Relaxed structures: amorphous Zn71W20In9 oxide

A learned potential made each cell by melting and quenching, and DFT then relaxed it at 0 K.

A cell of the glass, with its volume free (In4O59W8Zn29), relaxed in r2SCAN+rVV10:
100
Lattice="10.8849 0 0 0 10.8849 0 0 0 10.8849" pbc="T T T"
Zn 3.935 3.768 0.011
O 3.133 7.628 0.013
O 4.978 2.072 0.08
O 0.479 8.262 0.052
Zn 9.717 4.064 0.287
Zn 9.618 7.099 0.28
W 1.487 1.511 0.471
O 6.189 9.02 0.525
W 1.637 6.399 0.697
O 10.795 5.597 0.819
O 10.869 2.422 0.869
Zn 4.286 8.824 0.937
O 5.659 4.605 1.006
O 2.724 5.028 0.956
O 7.104 0.574 1.21
In 6.535 2.632 1.234
W 7.649 9.764 1.245
O 7.995 6.444 1.255
O 1.594 10.77 1.349
O 9.525 10.581 1.433
Zn 4.232 0.685 1.487
O 8.407 3.321 1.555
O 2.735 2.128 1.709
W 6.499 5.847 2.01
O 5.316 7.156 2.257
In 9.377 1.716 2.429
O 1.544 7.119 2.389
O 4.26 9.866 2.575
Zn 0.198 10.232 2.587
O 5.263 2 2.825
O 7.524 9.137 2.945
Zn 3.571 2.563 3.405
Zn 5.539 8.815 3.475
O 0.032 1.054 3.627
O 6.827 5.095 3.581
O 9.916 7.68 3.692
O 1.124 9.282 3.915
O 8.126 1.311 4.013
Zn 3.038 9.437 4.016
W 0.674 7.45 4.327
Zn 6.388 1.675 4.373
O 0.933 5.665 4.509
O 2.322 2.947 4.698
O 3.484 0.271 4.942
Zn 1.546 1.103 4.907
In 8.07 8.336 4.984
O 5.988 8.085 5.089
O 2.823 7.852 5.151
Zn 9.593 0.995 5.314
Zn 7.028 5.17 5.559
O 5.111 2.303 5.661
In 0.741 4.021 5.734
O 8.371 6.487 5.739
Zn 3.868 3.858 5.826
O 9.907 2.892 5.858
O 8.821 10.023 5.918
Zn 4.586 7.084 5.965
O 0.158 7.711 6.113
O 0.431 0.308 6.25
O 5.169 5.232 6.172
O 6.282 0.147 6.478
W 4.34 0.488 6.6
Zn 10.637 9.498 6.829
Zn 2.559 8.483 7
O 2.364 4.086 7.063
Zn 6.499 2.442 7.173
O 7.444 4.125 7.245
O 2.761 1.198 7.311
Zn 9.41 6.407 7.252
O 4.132 9.751 7.263
O 8.306 1.602 7.441
O 10.376 4.768 7.402
O 7.315 8.719 7.664
W 7.79 10.45 7.719
W 9.398 3.203 7.842
O 3.654 7.068 7.766
Zn 0.982 0.698 8.051
O 4.986 1.66 8.127
Zn 5.905 5.069 8.192
Zn 2.662 5.487 8.302
O 1.307 9.103 8.278
O 10.781 2.291 8.418
Zn 3.296 2.812 8.376
O 9.483 10.226 8.471
Zn 0.405 7.546 8.981
O 4.237 4.447 9.086
O 9.44 7 9.056
O 6.911 10.881 9.216
Zn 7.618 7.696 9.313
O 8.854 3.771 9.491
O 6.189 6.513 9.455
Zn 4.43 7.116 9.524
Zn 5.121 0.547 9.724
O 1.467 6.073 9.659
O 0.858 0.285 9.945
O 2.33 2.453 10.043
Zn 2.088 9.486 10.208
Zn 10.222 9.969 10.371
O 3.782 10.429 10.656
O 8.602 8.825 10.78

A cell of the glass, with its volume free (In4O59W8Zn29), relaxed in r2SCAN+rVV10:
100
Lattice="10.8937 0 0 0 10.8937 0 0 0 10.8937" pbc="T T T"
Zn 0.381 4.532 0.007
Zn 3.336 8.784 0.128
O 4.481 0.369 0.338
Zn 6.243 5.133 0.309
O 7.966 8.349 0.335
Zn 6.271 9.397 0.375
O 7.424 0.151 0.463
O 10.083 3.013 0.541
O 6.381 3.145 0.611
O 10.652 6.254 0.573
Zn 2.8 1.156 0.86
O 0.55 8.647 1.271
Zn 2.703 4.656 1.734
O 6.345 6.409 1.774
Zn 10.831 10.457 1.765
O 3.334 2.801 1.882
O 3.758 8.225 1.944
Zn 7.83 0.621 2.276
W 0.098 7.202 2.315
Zn 8.026 8.539 2.292
O 6.11 8.937 2.346
Zn 10.321 2.58 2.499
In 5.302 2.791 2.472
Zn 4.757 10.354 2.521
O 2.967 0.204 2.627
O 0.686 1.112 2.551
O 4.036 5.636 2.745
O 1.241 5.815 2.697
W 5.018 7.147 2.747
O 9.263 7.073 2.697
O 9.172 10.072 2.845
O 6.013 0.911 3.037
O 8.547 2.161 3.24
O 9.784 4.375 3.48
O 6.548 3.966 3.621
W 2.327 1.594 3.72
O 1.423 3.191 3.68
O 0.467 8.149 3.922
Zn 0.649 4.76 4.344
O 3.984 2.176 4.376
W 8.182 4.156 4.372
O 5.452 7.442 4.511
O 4.421 10.139 4.734
In 10.035 9.582 4.77
Zn 5.41 1.016 4.949
Zn 8.396 1.296 4.969
O 7.962 5.747 5.083
O 1.81 0.782 5.206
O 3.003 7.707 5.32
O 9.92 0.488 5.643
O 8.519 8.525 5.633
Zn 7.017 7.342 5.722
Zn 1.165 7.585 5.755
O 8.422 3.178 5.856
O 0.643 5.771 5.931
W 4.093 8.937 6
O 6.874 0.957 6.118
Zn 0.437 1.419 6.45
O 0.501 3.311 6.497
O 0.258 8.907 6.801
O 5.743 8.881 6.835
O 3.159 9.886 7.198
W 0.262 4.773 7.539
Zn 6.803 10.472 7.491
In 9.179 8.263 7.58
Zn 7.528 2.142 7.696
O 9.474 5.244 7.737
O 7.299 6.994 7.764
O 6.424 3.678 7.946
O 3.883 7.147 7.915
Zn 4.77 2.896 8.039
O 3.314 4.413 8.192
Zn 1.232 9.782 8.203
O 0.306 0.8 8.332
Zn 7.515 5.158 8.266
O 3.321 1.77 8.417
O 8.343 9.973 8.374
O 1.287 5.987 8.498
Zn 5.813 7.765 8.64
O 5.925 0.922 8.7
O 0.345 3.55 9.066
In 4.017 10.84 9.126
O 8.876 2.149 9.225
W 3.319 5.975 9.16
O 9.989 8.036 9.444
Zn 2.406 3.049 9.469
W 10.605 1.625 9.844
O 2.219 9.891 9.832
O 5.042 8.975 9.861
O 4.889 5.818 10.041
O 7.945 5.18 10.231
Zn 0.733 7.654 10.166
Zn 8.697 9.867 10.225
O 2.508 7.147 10.406
Zn 6.133 1.369 10.602
Zn 8.886 6.803 10.599
O 1.373 1.786 10.66
O 2.35 4.594 10.708
O 10.178 0.173 10.841
Zn 8.269 3.344 10.81

A cell of the glass, with its volume free (In4O59W8Zn29), relaxed in r2SCAN+rVV10:
100
Lattice="10.9517 0 0 0 10.9517 0 0 0 10.9517" pbc="T T T"
O 10.051 5.245 0.133
O 2.451 7.56 0.056
O 6.4 5.533 0.303
Zn 8.262 5.762 0.284
In 0.589 6.609 0.329
W 6.408 10.109 0.382
Zn 3.207 1.663 0.491
O 8.115 10.307 0.462
Zn 2.669 9.399 0.571
O 9.749 2.273 1.199
O 5.815 8.425 1.175
O 0.182 0.018 1.399
O 5.59 3.246 1.919
O 8.541 7.029 1.873
O 0.179 7.753 1.976
O 6.027 10.71 2.246
O 3.478 1.305 2.311
O 2.775 9.04 2.433
W 10.469 1.322 2.525
O 3.703 5.536 2.511
Zn 6.783 7.661 2.708
Zn 5.246 1.509 2.922
W 5.161 4.634 3.013
Zn 0.874 9.276 3.001
O 10.778 5.292 3.129
Zn 4.545 9.672 3.083
O 0.603 2.59 3.19
O 6.547 5.669 3.193
W 9.831 6.811 3.175
Zn 3.216 7.287 3.241
O 8.984 1.068 3.576
Zn 2.487 0.769 3.843
O 5.077 7.89 3.806
Zn 7.372 10.83 3.807
O 0.643 0.048 3.88
O 7.641 8.966 4.165
O 10.557 8.181 4.336
O 8.686 6.388 4.46
O 6.243 1.284 4.605
O 4.934 3.853 4.624
O 3.841 10.486 4.715
In 0.431 3.985 4.802
O 2.17 7.425 4.895
O 2.766 1.995 5.344
O 2.365 4.568 5.321
Zn 9.193 9.083 5.372
Zn 9.008 1.816 5.536
In 6.2 8.104 5.575
Zn 6.397 2.92 5.704
Zn 2.937 9.087 5.715
Zn 0.306 0.194 5.843
O 10.894 2.214 5.93
Zn 5.016 0.369 6.026
Zn 0.508 7.033 6.013
Zn 3.266 6.396 6.106
O 9.242 10.881 6.095
O 10.552 5.303 6.152
Zn 8.607 5.418 6.204
O 8.129 3.346 6.346
W 3.314 3.331 6.398
O 7.078 6.553 6.627
O 1.446 9.866 6.646
O 4.392 8.006 6.685
O 6.377 9.924 6.69
O 4.921 2.472 6.931
O 4.201 4.949 6.969
O 9.765 7.892 7.008
Zn 7.891 10.736 7.504
O 1.909 6.793 7.638
Zn 5.757 5.777 7.701
Zn 0.263 2.378 7.823
O 2.184 3.086 7.816
O 4.163 0.13 7.868
Zn 5.041 9.292 8.127
O 7.166 1.475 8.203
In 2.197 10.628 8.419
O 6.986 4.489 8.476
O 0.414 0.698 8.723
W 7.948 3.03 8.771
W 9.47 8.173 8.783
Zn 5.033 1.501 8.909
O 9.765 3.199 8.876
O 8.881 9.824 8.889
O 3.128 8.783 8.999
O 4.56 6.429 9.209
W 2.834 6.99 9.183
O 8.288 7.075 9.533
Zn 2.524 3.697 9.694
O 0.057 8.016 9.685
O 6.089 9.041 9.744
O 1.901 5.479 9.942
O 4.239 2.876 10.126
O 2.519 0.017 10.547
O 7.535 2.912 10.484
Zn 5.924 7.22 10.531
O 5.603 0.591 10.613
Zn 0.602 0.752 10.612
O 1.382 2.617 10.84
Zn 10.643 3.495 10.911
Zn 5.741 3.795 10.896

A cell of the glass, with its volume free (In2O59W9Zn29), relaxed in r2SCAN+rVV10:
99
Lattice="10.9826 0 0 0 10.9826 0 0 0 10.9826" pbc="T T T"
Zn 2.903 2.851 0.092
O 0.169 7.66 0.374
Zn 5.741 3.649 0.517
W 1.936 0.238 0.625
W 6.46 8.882 0.621
O 3.186 6.573 0.869
O 6.51 0.452 1.145
O 8.159 9.218 1.07
O 3.65 10.919 1.199
Zn 1.894 8.135 1.251
O 0.418 10.546 1.314
O 1.725 1.925 1.438
Zn 9.755 8.244 1.588
O 9.408 3.428 1.68
O 3.735 3.755 1.724
O 0.679 5.086 1.81
O 5.366 8.799 1.999
W 3.859 5.479 2.161
O 6.435 2.986 2.335
O 5.607 5.651 2.441
O 9.145 6.351 2.359
W 6.662 1.214 2.758
O 8.391 0.604 3.015
W 10.407 5.319 3.042
Zn 9.599 2.155 3.133
O 2.397 8.433 3.055
Zn 3.923 10.023 3.1
O 10.215 9.073 3.292
Zn 1.888 2.119 3.389
Zn 0.451 10.646 3.412
O 2.328 0.245 3.547
O 5.292 0.517 3.58
O 2.982 5.791 3.653
Zn 6.14 4.311 3.889
O 10.02 3.889 4.123
Zn 8.774 9.949 4.127
O 10.902 1.371 4.227
Zn 0.79 8.205 4.169
O 0.276 6.343 4.272
O 7.12 9.008 4.302
Zn 3.501 7.688 4.635
O 7.165 1.912 4.822
O 1.939 3.274 4.892
O 5.344 6.825 4.998
O 4.135 9.453 5.043
O 4.772 3.944 5.105
O 7.646 4.597 5.091
Zn 1.759 5.215 5.247
Zn 2.504 10.588 5.398
O 0.821 9.606 5.487
W 6.59 7.96 5.641
In 0.035 2.777 5.834
Zn 3.667 2.629 5.903
O 8.526 10.738 5.935
O 2.802 6.618 6.143
O 7.985 6.961 6.13
Zn 4.352 5.382 6.335
W 7.662 1.258 6.411
O 3.378 0.884 6.6
O 0.43 4.742 6.687
W 7.452 4.89 6.838
Zn 4.687 10.309 6.843
Zn 10.754 9.367 6.997
O 9.193 2.081 7.094
O 6.036 8.859 7.076
O 6.295 0.633 7.352
O 6.767 3.277 7.421
O 6.03 5.874 7.498
O 3.638 3.912 7.593
O 0.945 2.147 7.65
Zn 10.593 6.205 7.737
O 8.94 5.048 7.753
Zn 2.571 7.614 7.77
O 3.041 9.571 7.901
Zn 2.046 0.361 8.052
In 1.666 4.057 8.249
O 10.298 7.991 8.173
Zn 10.406 1.237 8.51
O 0.212 10.501 8.528
Zn 5.14 3.395 8.73
O 1.422 6.305 8.852
O 4.055 7.281 9.09
Zn 5.789 6.486 9.335
Zn 0.333 8.783 9.67
Zn 3.765 9.086 9.655
O 2.075 1.012 9.98
Zn 3.26 5.75 9.965
O 5.054 4.861 10.142
O 9.831 1.954 10.179
O 10.005 4.877 10.209
O 5.552 9.787 10.236
O 1.937 4.255 10.298
O 4.686 2.303 10.354
O 7.459 3.522 10.514
O 2.137 9.383 10.702
Zn 5.033 0.564 10.817
Zn 0.655 5.827 10.767
W 9.187 3.453 10.867
O 6.59 7.275 10.884

A cell of the glass, with its volume free (In4O59W8Zn29), relaxed in r2SCAN+rVV10:
100
Lattice="10.8037 0 0 0 10.8037 0 0 0 10.8037" pbc="T T T"
O 2.774 1.764 0.136
O 0.548 5.9 0.055
Zn 4.277 8.913 0.064
O 8.39 4.821 0.204
O 7.615 2.245 0.338
O 5.055 10.714 0.381
Zn 9.399 1.573 0.526
O 10.36 8.781 0.51
Zn 1.024 2.535 0.637
Zn 3.994 3.215 0.563
O 7.742 7.865 0.664
O 0.255 0.683 0.965
Zn 6.634 0.676 1.001
Zn 5.381 6.19 1.013
O 8.318 10.507 1.098
O 3.812 5.024 1.201
W 2.046 5.689 1.184
Zn 3.682 0.642 1.571
W 8.95 8.838 1.609
O 1.517 4.086 1.689
O 2.407 10.057 1.665
O 4.678 7.885 1.84
O 10.028 2.898 1.914
Zn 8.378 5.778 1.89
O 4.349 2.239 2.357
O 6.457 6.24 2.583
O 1.811 6.773 2.607
Zn 2.904 8.477 2.626
O 9.353 7.303 2.7
In 0.707 10.739 2.848
O 6.464 1.039 2.918
O 8.452 4.384 3.273
O 7.208 8.945 3.341
O 9.622 9.869 3.275
W 5.633 7.81 3.569
W 9.837 3.153 3.665
O 0.539 1.747 3.887
O 4.667 9.378 3.934
W 5.144 1.896 4.019
O 1.625 9.099 4.041
In 7.868 0.099 4.172
Zn 6.906 4.933 4.268
O 5.464 3.596 4.382
O 4.442 6.871 4.516
Zn 0.892 7.241 4.498
Zn 8.614 7.838 4.501
O 8.743 2.014 4.561
O 0.014 4.368 4.561
O 3.591 1.209 4.755
O 6.945 6.925 4.886
In 3.089 10.048 5.253
O 6.237 1.085 5.369
O 10.14 7.817 5.61
Zn 1.156 1.868 5.704
Zn 10.483 9.724 5.836
O 1.679 6.32 5.929
O 8.531 10.012 5.983
O 7.565 4.486 6.124
Zn 3.422 6.832 6.227
O 1.238 10.757 6.225
O 2.469 3.439 6.273
Zn 0.869 4.68 6.41
Zn 6.97 2.617 6.536
O 10.645 2.795 6.837
In 6.674 6.38 6.896
O 3.259 8.804 6.864
O 6.408 8.801 6.857
Zn 9.174 4.089 7.084
O 5.239 3.208 7.217
O 4.723 6.1 7.396
Zn 9.964 7.045 7.42
O 7.934 1.224 7.523
W 7.316 10.318 7.544
W 3.554 3.224 7.706
O 10.48 5.251 7.981
Zn 4.75 8.926 8.048
Zn 1.777 9.768 7.96
O 3.148 1.563 8.187
O 8.169 6.791 8.215
O 5.675 10.799 8.26
Zn 10.703 1.833 8.426
O 0.341 8.291 8.409
O 7.787 3.622 8.595
O 0.425 0.127 8.988
O 3.153 4.377 9.036
O 8.181 9.573 8.952
Zn 4.307 6.093 9.282
Zn 4.318 0.734 9.546
Zn 10.034 9.546 9.48
O 3.021 9.788 9.549
Zn 1.276 7.315 9.642
Zn 7.244 7.65 9.62
O 5.327 7.892 9.592
Zn 10.117 4.716 9.859
O 10.47 2.83 10.038
O 5.4 2.839 10.079
W 7.045 3.747 10.171
O 5.998 5.349 10.208
O 2.871 6.87 10.567
Zn 1.669 10.79 10.588

A cell of the glass, with its volume free (In4O59W8Zn29), relaxed in r2SCAN+rVV10:
100
Lattice="10.8472 0 0 0 10.8472 0 0 0 10.8472" pbc="T T T"
In 7.63 8.992 0.024
O 0.298 0.997 0.065
Zn 8.977 1.626 0.158
O 7.644 5.144 0.284
Zn 4.422 6.478 0.477
W 1.052 7.447 0.544
O 1.831 3.105 0.676
O 4.475 4.615 0.781
O 8.502 10.741 0.772
Zn 3.451 1.582 0.939
O 7.242 2.506 1.031
Zn 3.853 9.427 0.95
O 5.827 9.6 1.037
O 10.357 7.014 1.249
O 2.026 6.096 1.253
O 9.925 2.996 1.355
Zn 6.706 0.663 1.579
W 0.517 1.926 1.595
O 1.517 8.867 1.559
Zn 2.764 4.471 1.855
Zn 5.444 3.393 2.027
Zn 8.025 4.062 1.986
O 8.155 8.266 2.015
O 4.987 1.519 2.1
O 4.398 7.313 2.215
Zn 9.208 10.06 2.498
O 2.155 1.352 2.616
O 10.671 0.55 2.663
Zn 9.131 6.857 2.84
Zn 6.614 9.011 2.832
O 3.581 9.813 2.991
O 6.513 4.511 3.154
O 9.358 4.98 3.271
O 7.47 10.746 3.303
O 3.577 3.854 3.443
In 1.493 10.112 3.413
O 0.553 3.234 3.492
Zn 4.57 0.463 3.579
O 10.542 8.97 3.788
O 8.527 2.472 3.908
W 4.087 7.909 3.851
Zn 2.344 2.649 4.203
W 9.816 3.578 4.408
Zn 5.117 4.585 4.399
O 2.355 8.154 4.414
O 5.555 8.802 4.392
O 8.866 7.334 4.806
O 4.409 6.452 4.884
In 7.621 0.862 5.075
O 5.415 1.107 5.129
O 1.051 0.128 5.487
W 9.941 8.681 5.533
O 9.064 10.212 5.718
O 10.435 2.416 5.818
O 9.303 4.61 5.904
O 3.587 10.068 5.971
O 2.229 2.406 6.092
O 4.957 4.306 6.338
Zn 8.334 6.18 6.428
Zn 2.493 8.491 6.386
O 0.622 8.413 6.462
O 6.59 10.134 6.524
W 4.961 0.069 6.714
O 7.709 2.051 6.8
Zn 4.968 6.224 6.808
W 0.843 1.236 6.903
Zn 3.344 3.499 7.104
Zn 6.194 3.146 7.221
O 9.191 7.866 7.225
O 6.716 6.731 7.418
O 4.696 1.733 7.531
O 3.556 7.382 7.562
Zn 7.349 8.583 7.622
O 10.216 0.564 7.708
In 9.352 3.264 7.699
O 1.983 0.539 8.205
Zn 8.333 0.513 8.249
O 0.478 2.959 8.241
O 8.661 5.141 8.437
O 4.744 10.072 8.398
O 2.936 4.535 8.687
Zn 2.454 6.478 8.843
Zn 10.206 7.421 8.837
O 6.18 4.283 8.951
O 7.535 9.853 9.001
Zn 4.56 8.313 9.078
Zn 3.74 0.774 9.207
O 8.356 2.199 9.299
W 7.32 5.821 9.543
Zn 1.212 4.029 9.658
O 0.75 6.1 9.659
Zn 4.339 3.994 9.838
O 8.428 7.333 9.782
O 5.814 6.971 9.922
O 0.524 8.635 9.889
Zn 1.23 10.415 9.91
Zn 6.58 2.576 10.073
O 4.683 2.123 10.206
O 3.21 7.757 10.42
O 2.939 10.797 10.802
